Relaxed structures from a DFT study of these cases:
- GeH4 adsorbed on Si0.5Ge0.5(100)-(2×1), with one Cl on each dimer atom
- the reaction Cl* + GeH4 → H* + GeH3Cl on Si0.5Ge0.5(100)-(2×1), with one Cl on each dimer atom
- the reaction GeH4 → GeH3* + H* on Si0.5Ge0.5(100)-(2×1), with one Cl on each dimer atom

They can include metastable forms and reference structures, such as a clean host or a free molecule. Learned potentials proposed many of the starting structures, and made any amorphous part.

A slab (Cl8Ge29H20Si28), relaxed in r2SCAN+rVV10 with the first 32 atoms held:
85
Lattice="11.0667 0 0 0 11.0667 0 0 0 27.5" pbc="T T F"
H 3.596 0.844 6.008
H 9.13 0.837 6.006
H 4.704 1.918 6.013
H 10.255 1.961 6.027
H 0.814 3.578 6.035
H 6.37 3.603 6.013
H 1.926 4.693 6.019
H 7.489 4.716 6.039
H 9.122 6.337 6.039
H 3.593 6.368 6
H 4.722 7.494 6.027
H 10.248 7.492 6.04
H 0.82 9.111 6.042
H 6.348 9.117 6.04
H 1.931 10.231 6.012
H 7.464 10.232 6.009
Ge 2.767 0 6.954
Ge 8.3 0 6.954
Si 0 2.767 6.954
Ge 5.533 2.767 6.954
Ge 2.767 5.533 6.954
Si 8.3 5.533 6.954
Si 0 8.3 6.954
Si 5.533 8.3 6.954
Si 1.383 1.383 8.337
Ge 6.917 1.383 8.337
Si 4.15 4.15 8.337
Ge 9.683 4.15 8.337
Si 1.383 6.917 8.337
Si 6.917 6.917 8.337
Ge 4.15 9.683 8.337
Ge 9.683 9.683 8.337
Si 2.725 2.805 9.668
Si 0.047 5.514 9.697
Ge 5.536 5.533 9.717
Ge 2.752 8.281 9.736
Si 8.258 8.302 9.682
Si 5.546 11.048 9.709
Ge 0.001 0.043 9.757
Ge 8.331 2.743 9.78
Ge 4.113 1.382 10.987
Ge 9.659 6.898 10.987
Si 1.365 4.126 11.12
Si 6.936 4.163 11.061
Si 1.399 9.701 11.06
Si 9.715 1.4 11.216
Ge 4.163 6.922 11.208
Ge 6.904 9.665 11.156
Ge 5.536 2.774 12.367
Si 8.28 5.541 12.374
Ge 11.053 8.321 12.366
Si 2.768 11.056 12.377
Si 0.034 2.766 12.565
Ge 2.728 5.491 12.589
Si 5.536 8.307 12.628
Ge 8.337 11.061 12.613
Si 1.433 1.296 13.826
Si 6.968 6.847 13.845
Si 4.103 9.768 13.847
Ge 6.833 1.416 13.925
Ge 4.218 4.098 13.933
Ge 9.653 4.229 13.861
Ge 1.295 6.964 13.918
Si 9.772 9.628 13.894
Si 5.016 0.445 15.128
Ge 3.27 2.181 15.114
Ge 7.759 3.329 15.128
Si 6.035 5.097 15.123
Si 10.549 6.035 15.147
Ge 8.813 7.778 15.085
Ge 2.248 8.879 15.095
Si 0.48 10.606 15.08
Cl 11.043 0.059 16.996
Cl 5.552 5.628 17.039
Cl 5.51 10.998 17.046
Cl 2.716 2.681 17.143
Cl 11.011 5.54 17.076
Cl 8.249 8.303 17.108
Cl 2.755 8.394 17.14
Cl 8.27 2.85 17.173
H 8.414 0.35 18.929
H 6.916 9.644 19.805
Ge 8.176 10.453 20.08
H 9.363 9.512 20.207
H 8.002 0.166 21.374

A slab (Cl8Ge29H20Si28), relaxed in r2SCAN+rVV10 with the first 32 atoms held:
85
Lattice="11.0667 0 0 0 11.0667 0 0 0 27.5" pbc="T T F"
H 3.596 0.844 6.008
H 9.13 0.837 6.006
H 4.704 1.918 6.013
H 10.255 1.961 6.027
H 0.814 3.578 6.035
H 6.37 3.603 6.013
H 1.926 4.693 6.019
H 7.489 4.716 6.039
H 9.122 6.337 6.039
H 3.593 6.368 6
H 4.722 7.494 6.027
H 10.248 7.492 6.04
H 0.82 9.111 6.042
H 6.348 9.117 6.04
H 1.931 10.231 6.012
H 7.464 10.232 6.009
Ge 2.767 0 6.954
Ge 8.3 0 6.954
Si 0 2.767 6.954
Ge 5.533 2.767 6.954
Ge 2.767 5.533 6.954
Si 8.3 5.533 6.954
Si 0 8.3 6.954
Si 5.533 8.3 6.954
Si 1.383 1.383 8.337
Ge 6.917 1.383 8.337
Si 4.15 4.15 8.337
Ge 9.683 4.15 8.337
Si 1.383 6.917 8.337
Si 6.917 6.917 8.337
Ge 4.15 9.683 8.337
Ge 9.683 9.683 8.337
Si 2.725 2.805 9.668
Si 0.047 5.514 9.697
Ge 5.537 5.533 9.717
Ge 2.753 8.281 9.735
Si 8.258 8.302 9.682
Si 5.546 11.048 9.71
Ge 0.001 0.044 9.756
Ge 8.331 2.743 9.78
Ge 4.114 1.383 10.987
Ge 9.659 6.897 10.986
Si 1.365 4.126 11.12
Si 6.937 4.164 11.062
Si 1.401 9.702 11.058
Si 9.715 1.401 11.215
Ge 4.163 6.922 11.208
Ge 6.903 9.665 11.156
Ge 5.537 2.775 12.369
Si 8.28 5.541 12.374
Ge 11.054 8.322 12.362
Si 2.769 11.057 12.376
Si 0.034 2.766 12.565
Ge 2.729 5.491 12.589
Si 5.537 8.307 12.629
Ge 8.336 11.061 12.612
Si 1.434 1.297 13.824
Si 6.969 6.846 13.847
Si 4.103 9.768 13.848
Ge 6.833 1.415 13.927
Ge 4.218 4.099 13.934
Ge 9.653 4.228 13.861
Ge 1.294 6.964 13.914
Si 9.772 9.628 13.89
Si 5.015 0.444 15.129
Ge 3.27 2.181 15.113
Ge 7.76 3.326 15.132
Si 6.037 5.096 15.124
Si 10.551 6.035 15.144
Ge 8.815 7.779 15.084
Ge 2.244 8.88 15.09
Si 0.478 10.608 15.076
Cl 11.044 0.069 16.991
Cl 5.559 5.637 17.04
Cl 5.5 10.994 17.048
Cl 2.719 2.685 17.143
Cl 11.019 5.538 17.071
Cl 8.272 8.328 17.106
Cl 2.744 8.394 17.136
Cl 8.272 2.846 17.176
H 5.162 8.308 19.06
H 7.173 9.407 20.009
H 6.958 6.931 20.072
Ge 6.202 8.247 20.166
H 5.512 8.344 21.518

A slab (Cl8Ge29H20Si28), relaxed in r2SCAN+rVV10 with the first 32 atoms held:
85
Lattice="11.0667 0 0 0 11.0667 0 0 0 27.5" pbc="T T F"
H 3.596 0.844 6.008
H 9.13 0.837 6.006
H 4.704 1.918 6.013
H 10.255 1.961 6.027
H 0.814 3.578 6.035
H 6.37 3.603 6.013
H 1.926 4.693 6.019
H 7.489 4.716 6.039
H 9.122 6.337 6.039
H 3.593 6.368 6
H 4.722 7.494 6.027
H 10.248 7.492 6.04
H 0.82 9.111 6.042
H 6.348 9.117 6.04
H 1.931 10.231 6.012
H 7.464 10.232 6.009
Ge 2.767 0 6.954
Ge 8.3 0 6.954
Si 0 2.767 6.954
Ge 5.533 2.767 6.954
Ge 2.767 5.533 6.954
Si 8.3 5.533 6.954
Si 0 8.3 6.954
Si 5.533 8.3 6.954
Si 1.383 1.383 8.337
Ge 6.917 1.383 8.337
Si 4.15 4.15 8.337
Ge 9.683 4.15 8.337
Si 1.383 6.917 8.337
Si 6.917 6.917 8.337
Ge 4.15 9.683 8.337
Ge 9.683 9.683 8.337
Si 2.725 2.805 9.667
Si 0.047 5.514 9.697
Ge 5.537 5.533 9.717
Ge 2.753 8.28 9.735
Si 8.258 8.301 9.682
Si 5.546 11.048 9.709
Ge 0.001 0.044 9.756
Ge 8.331 2.743 9.78
Ge 4.114 1.383 10.986
Ge 9.66 6.897 10.987
Si 1.366 4.126 11.12
Si 6.937 4.164 11.061
Si 1.4 9.702 11.058
Si 9.714 1.4 11.215
Ge 4.163 6.922 11.208
Ge 6.904 9.665 11.156
Ge 5.537 2.774 12.367
Si 8.28 5.541 12.375
Ge 11.053 8.322 12.364
Si 2.769 11.056 12.373
Si 0.034 2.766 12.565
Ge 2.729 5.491 12.589
Si 5.537 8.306 12.629
Ge 8.337 11.061 12.613
Si 1.434 1.296 13.822
Si 6.969 6.846 13.847
Si 4.103 9.768 13.843
Ge 6.833 1.416 13.925
Ge 4.218 4.098 13.933
Ge 9.653 4.228 13.862
Ge 1.294 6.963 13.915
Si 9.772 9.628 13.894
Si 5.015 0.444 15.125
Ge 3.27 2.18 15.109
Ge 7.76 3.326 15.131
Si 6.036 5.095 15.123
Si 10.55 6.035 15.146
Ge 8.813 7.779 15.088
Ge 2.246 8.88 15.087
Si 0.48 10.608 15.077
Cl 11.051 0.066 16.993
Cl 5.549 5.628 17.038
Cl 5.499 10.998 17.044
Cl 2.719 2.679 17.139
Cl 11.021 5.543 17.074
Cl 8.259 8.314 17.109
Cl 2.76 8.402 17.135
Cl 8.274 2.846 17.175
H 2.825 5.232 18.84
Ge 2.705 6.145 20.05
H 3.783 7.216 19.979
H 1.335 6.803 20.052
H 2.886 5.332 21.323

A slab (Cl8Ge29H20Si28), relaxed in r2SCAN+rVV10 with the first 32 atoms held:
85
Lattice="11.0667 0 0 0 11.0667 0 0 0 27.5" pbc="T T F"
H 3.596 0.844 6.008
H 9.13 0.837 6.006
H 4.704 1.918 6.013
H 10.255 1.961 6.027
H 0.814 3.578 6.035
H 6.37 3.603 6.013
H 1.926 4.693 6.019
H 7.489 4.716 6.039
H 9.122 6.337 6.039
H 3.593 6.368 6
H 4.722 7.494 6.027
H 10.248 7.492 6.04
H 0.82 9.111 6.042
H 6.348 9.117 6.04
H 1.931 10.231 6.012
H 7.464 10.232 6.009
Ge 2.767 0 6.954
Ge 8.3 0 6.954
Si 0 2.767 6.954
Ge 5.533 2.767 6.954
Ge 2.767 5.533 6.954
Si 8.3 5.533 6.954
Si 0 8.3 6.954
Si 5.533 8.3 6.954
Si 1.383 1.383 8.337
Ge 6.917 1.383 8.337
Si 4.15 4.15 8.337
Ge 9.683 4.15 8.337
Si 1.383 6.917 8.337
Si 6.917 6.917 8.337
Ge 4.15 9.683 8.337
Ge 9.683 9.683 8.337
Si 2.725 2.805 9.668
Si 0.047 5.513 9.697
Ge 5.537 5.532 9.717
Ge 2.753 8.28 9.735
Si 8.259 8.301 9.682
Si 5.546 11.048 9.709
Ge 0.002 0.043 9.756
Ge 8.331 2.743 9.78
Ge 4.114 1.383 10.987
Ge 9.66 6.897 10.986
Si 1.366 4.126 11.12
Si 6.937 4.163 11.062
Si 1.401 9.702 11.058
Si 9.715 1.4 11.215
Ge 4.164 6.922 11.208
Ge 6.904 9.664 11.156
Ge 5.537 2.774 12.369
Si 8.281 5.54 12.374
Ge 11.056 8.321 12.363
Si 2.77 11.056 12.375
Si 0.035 2.765 12.565
Ge 2.73 5.49 12.59
Si 5.537 8.306 12.629
Ge 8.337 11.061 12.611
Si 1.435 1.296 13.825
Si 6.969 6.846 13.846
Si 4.103 9.767 13.846
Ge 6.834 1.414 13.927
Ge 4.219 4.098 13.936
Ge 9.653 4.227 13.862
Ge 1.296 6.963 13.916
Si 9.774 9.628 13.89
Si 5.017 0.442 15.128
Ge 3.272 2.18 15.114
Ge 7.76 3.325 15.134
Si 6.039 5.096 15.125
Si 10.55 6.035 15.144
Ge 8.817 7.779 15.081
Ge 2.246 8.879 15.091
Si 0.479 10.608 15.077
Cl 11.045 0.068 16.992
Cl 5.564 5.637 17.041
Cl 5.505 10.985 17.045
Cl 2.721 2.683 17.144
Cl 11.007 5.54 17.074
Cl 8.275 8.323 17.105
Cl 2.75 8.394 17.137
Cl 8.268 2.843 17.178
H 5.279 8.346 19.057
H 6.878 6.726 20.047
H 7.367 9.161 20.13
Ge 6.266 8.111 20.189
H 5.541 8.217 21.521

A slab (Cl8Ge29H20Si28), relaxed in r2SCAN+rVV10 with the first 32 atoms held:
85
Lattice="11.0667 0 0 0 11.0667 0 0 0 27.5" pbc="T T F"
H 3.596 0.844 6.008
H 9.13 0.837 6.006
H 4.704 1.918 6.013
H 10.255 1.961 6.027
H 0.814 3.578 6.035
H 6.37 3.603 6.013
H 1.926 4.693 6.019
H 7.489 4.716 6.039
H 9.122 6.337 6.039
H 3.593 6.368 6
H 4.722 7.494 6.027
H 10.248 7.492 6.04
H 0.82 9.111 6.042
H 6.348 9.117 6.04
H 1.931 10.231 6.012
H 7.464 10.232 6.009
Ge 2.767 0 6.954
Ge 8.3 0 6.954
Si 0 2.767 6.954
Ge 5.533 2.767 6.954
Ge 2.767 5.533 6.954
Si 8.3 5.533 6.954
Si 0 8.3 6.954
Si 5.533 8.3 6.954
Si 1.383 1.383 8.337
Ge 6.917 1.383 8.337
Si 4.15 4.15 8.337
Ge 9.683 4.15 8.337
Si 1.383 6.917 8.337
Si 6.917 6.917 8.337
Ge 4.15 9.683 8.337
Ge 9.683 9.683 8.337
Si 2.725 2.805 9.667
Si 0.047 5.514 9.697
Ge 5.537 5.533 9.717
Ge 2.753 8.28 9.735
Si 8.258 8.301 9.682
Si 5.546 11.048 9.709
Ge 0.001 0.044 9.757
Ge 8.331 2.743 9.78
Ge 4.114 1.383 10.986
Ge 9.659 6.897 10.986
Si 1.366 4.125 11.12
Si 6.937 4.163 11.061
Si 1.4 9.702 11.058
Si 9.714 1.401 11.215
Ge 4.163 6.922 11.208
Ge 6.904 9.665 11.156
Ge 5.537 2.774 12.368
Si 8.28 5.54 12.374
Ge 11.054 8.321 12.363
Si 2.769 11.057 12.374
Si 0.034 2.766 12.565
Ge 2.729 5.491 12.589
Si 5.536 8.306 12.629
Ge 8.336 11.061 12.612
Si 1.434 1.296 13.824
Si 6.968 6.846 13.845
Si 4.102 9.767 13.845
Ge 6.832 1.414 13.926
Ge 4.218 4.098 13.934
Ge 9.653 4.228 13.861
Ge 1.294 6.963 13.916
Si 9.772 9.628 13.891
Si 5.014 0.442 15.127
Ge 3.27 2.18 15.112
Ge 7.76 3.325 15.131
Si 6.038 5.095 15.123
Si 10.549 6.036 15.146
Ge 8.813 7.78 15.083
Ge 2.245 8.879 15.09
Si 0.479 10.607 15.077
Cl 11.047 0.067 16.992
Cl 5.56 5.634 17.039
Cl 5.5 10.987 17.045
Cl 2.719 2.684 17.141
Cl 11.011 5.542 17.075
Cl 8.263 8.327 17.104
Cl 2.753 8.394 17.135
Cl 8.271 2.843 17.175
H 5.05 8.076 19.153
H 6.847 9.668 19.769
H 7.177 7.234 20.123
Ge 6.162 8.365 20.15
H 5.577 8.49 21.548

A slab (Cl8Ge29H20Si28), relaxed in r2SCAN+rVV10 with the first 32 atoms held:
85
Lattice="11.0667 0 0 0 11.0667 0 0 0 27.5" pbc="T T F"
H 3.596 0.844 6.008
H 9.13 0.837 6.006
H 4.704 1.918 6.013
H 10.255 1.961 6.027
H 0.814 3.578 6.035
H 6.37 3.603 6.013
H 1.926 4.693 6.019
H 7.489 4.716 6.039
H 9.122 6.337 6.039
H 3.593 6.368 6
H 4.722 7.494 6.027
H 10.248 7.492 6.04
H 0.82 9.111 6.042
H 6.348 9.117 6.04
H 1.931 10.231 6.012
H 7.464 10.232 6.009
Ge 2.767 0 6.954
Ge 8.3 0 6.954
Si 0 2.767 6.954
Ge 5.533 2.767 6.954
Ge 2.767 5.533 6.954
Si 8.3 5.533 6.954
Si 0 8.3 6.954
Si 5.533 8.3 6.954
Si 1.383 1.383 8.337
Ge 6.917 1.383 8.337
Si 4.15 4.15 8.337
Ge 9.683 4.15 8.337
Si 1.383 6.917 8.337
Si 6.917 6.917 8.337
Ge 4.15 9.683 8.337
Ge 9.683 9.683 8.337
Si 2.725 2.805 9.668
Si 0.047 5.514 9.697
Ge 5.536 5.533 9.717
Ge 2.752 8.281 9.735
Si 8.259 8.301 9.682
Si 5.546 11.048 9.709
Ge 0.001 0.044 9.757
Ge 8.331 2.743 9.779
Ge 4.114 1.383 10.986
Ge 9.66 6.897 10.987
Si 1.365 4.126 11.121
Si 6.937 4.163 11.06
Si 1.4 9.701 11.059
Si 9.714 1.401 11.216
Ge 4.162 6.923 11.208
Ge 6.904 9.665 11.156
Ge 5.537 2.774 12.367
Si 8.28 5.54 12.373
Ge 11.055 8.32 12.365
Si 2.769 11.057 12.375
Si 0.034 2.767 12.566
Ge 2.728 5.492 12.59
Si 5.536 8.307 12.628
Ge 8.337 11.062 12.612
Si 1.433 1.296 13.823
Si 6.967 6.844 13.842
Si 4.104 9.769 13.846
Ge 6.832 1.416 13.926
Ge 4.219 4.099 13.932
Ge 9.653 4.229 13.863
Ge 1.294 6.963 13.921
Si 9.773 9.629 13.892
Si 5.013 0.447 15.128
Ge 3.268 2.183 15.111
Ge 7.759 3.326 15.131
Si 6.037 5.095 15.123
Ge 8.809 7.782 15.08
Ge 2.249 8.88 15.092
Si 0.48 10.608 15.078
Si 10.545 6.039 15.15
Cl 11.044 0.069 16.992
Cl 5.555 5.625 17.04
Cl 5.496 11.008 17.05
Cl 2.712 2.69 17.138
Cl 10.996 5.548 17.083
Cl 8.23 8.328 17.093
Cl 2.769 8.396 17.135
Cl 8.27 2.845 17.175
H 0.202 8.338 19.005
H 9.502 9.862 19.856
Ge 10.281 8.585 20.133
H 9.315 7.414 20.232
H 11.034 8.731 21.448

A slab (Cl7Ge28H17Si28), relaxed in r2SCAN+rVV10 with the first 32 atoms held:
80
Lattice="11.0667 0 0 0 11.0667 0 0 0 27.5" pbc="T T F"
H 3.596 0.844 6.008
H 9.13 0.837 6.006
H 4.704 1.918 6.013
H 10.255 1.961 6.027
H 0.814 3.578 6.035
H 6.37 3.603 6.013
H 1.926 4.693 6.019
H 7.489 4.716 6.039
H 9.122 6.337 6.039
H 3.593 6.368 6
H 4.722 7.494 6.027
H 10.248 7.492 6.04
H 0.82 9.111 6.042
H 6.348 9.117 6.04
H 1.931 10.231 6.012
H 7.464 10.232 6.009
Ge 2.767 0 6.954
Ge 8.3 0 6.954
Si 0 2.767 6.954
Ge 5.533 2.767 6.954
Ge 2.767 5.533 6.954
Si 8.3 5.533 6.954
Si 0 8.3 6.954
Si 5.533 8.3 6.954
Si 1.383 1.383 8.337
Ge 6.917 1.383 8.337
Si 4.15 4.15 8.337
Ge 9.683 4.15 8.337
Si 1.383 6.917 8.337
Si 6.917 6.917 8.337
Ge 4.15 9.683 8.337
Ge 9.683 9.683 8.337
Si 2.724 2.805 9.669
Si 0.048 5.514 9.697
Ge 5.535 5.534 9.715
Ge 2.753 8.28 9.735
Si 8.258 8.303 9.683
Si 5.546 11.047 9.709
Ge 0.002 0.042 9.757
Ge 8.331 2.743 9.778
Ge 4.115 1.382 10.985
Ge 9.661 6.898 10.984
Si 1.365 4.127 11.124
Si 6.935 4.164 11.056
Si 1.401 9.7 11.06
Si 9.716 1.399 11.213
Ge 4.163 6.923 11.208
Ge 6.904 9.666 11.161
Ge 5.538 2.772 12.362
Si 8.28 5.541 12.365
Ge 11.056 8.318 12.366
Si 2.772 11.055 12.375
Ge 8.334 0.003 12.616
Si 0.028 2.769 12.566
Ge 2.734 5.492 12.594
Si 5.538 8.302 12.632
Si 1.435 1.299 13.817
Si 6.972 6.837 13.845
Ge 6.845 1.445 13.93
Ge 4.231 4.098 13.931
Ge 9.627 4.22 13.855
Ge 1.297 6.961 13.925
Si 9.772 9.629 13.888
Si 4.106 9.767 13.851
Si 5.026 0.453 15.114
Ge 3.273 2.182 15.102
Si 6.066 5.069 15.123
Si 10.539 6.023 15.132
Ge 8.815 7.778 15.079
Ge 2.246 8.883 15.098
Si 0.478 10.614 15.068
Ge 7.782 3.316 15.184
H 8.179 2.978 16.623
Cl 11.027 0.1 16.977
Cl 5.539 5.639 17.026
Cl 5.52 11.027 17.043
Cl 2.725 2.675 17.138
Cl 10.957 5.493 17.068
Cl 8.263 8.309 17.106
Cl 2.743 8.407 17.15

A slab (Cl8Ge29H20Si28), relaxed in r2SCAN+rVV10 with the first 32 atoms held:
85
Lattice="11.0667 0 0 0 11.0667 0 0 0 27.5" pbc="T T F"
H 3.596 0.844 6.008
H 9.13 0.837 6.005
H 4.705 1.918 6.013
H 10.255 1.961 6.027
H 0.814 3.578 6.035
H 6.37 3.603 6.013
H 1.926 4.693 6.019
H 7.489 4.716 6.039
H 9.122 6.337 6.039
H 3.593 6.367 6
H 4.722 7.495 6.027
H 10.248 7.492 6.04
H 0.82 9.111 6.042
H 6.348 9.117 6.04
H 1.931 10.231 6.012
H 7.464 10.232 6.009
Ge 2.767 0 6.954
Ge 8.3 0 6.954
Si 0 2.767 6.954
Ge 5.533 2.767 6.954
Ge 2.767 5.533 6.954
Si 8.3 5.533 6.954
Si 0 8.3 6.954
Si 5.533 8.3 6.954
Si 1.383 1.383 8.337
Ge 6.917 1.383 8.337
Si 4.15 4.15 8.337
Ge 9.683 4.15 8.337
Si 1.383 6.917 8.337
Si 6.917 6.917 8.337
Ge 4.15 9.683 8.337
Ge 9.683 9.683 8.337
Si 2.725 2.804 9.668
Si 0.047 5.514 9.697
Ge 5.536 5.533 9.717
Ge 2.753 8.281 9.736
Si 8.258 8.302 9.682
Si 5.546 11.048 9.71
Ge 0.002 0.044 9.757
Ge 8.331 2.743 9.779
Ge 4.113 1.382 10.988
Ge 9.66 6.898 10.986
Si 1.367 4.126 11.121
Si 6.936 4.163 11.06
Si 1.4 9.702 11.059
Si 9.715 1.4 11.216
Ge 4.163 6.923 11.208
Ge 6.904 9.665 11.157
Ge 5.536 2.775 12.367
Si 8.279 5.54 12.371
Ge 11.053 8.323 12.365
Si 2.768 11.055 12.378
Si 0.035 2.765 12.565
Ge 2.73 5.492 12.59
Si 5.537 8.307 12.63
Ge 8.338 11.061 12.613
Si 1.434 1.296 13.827
Si 6.969 6.845 13.844
Si 4.103 9.767 13.85
Ge 6.833 1.416 13.924
Ge 4.219 4.099 13.934
Ge 9.653 4.229 13.856
Ge 1.295 6.965 13.916
Si 9.773 9.629 13.896
Si 5.015 0.447 15.127
Ge 3.27 2.183 15.112
Ge 7.765 3.324 15.129
Si 6.041 5.093 15.121
Si 10.547 6.036 15.141
Ge 8.811 7.779 15.084
Ge 2.246 8.879 15.097
Si 0.478 10.61 15.084
Cl 11.04 0.075 16.997
Cl 5.563 5.622 17.039
Cl 5.496 11.002 17.049
Cl 2.716 2.699 17.138
Cl 11.003 5.535 17.07
Cl 8.249 8.315 17.103
Cl 2.746 8.375 17.141
Cl 8.281 2.844 17.172
H 3.198 5.461 19.073
H 1.207 4.165 19.787
Ge 2.091 5.361 20.109
H 1.253 6.629 20.079
H 2.699 5.185 21.49
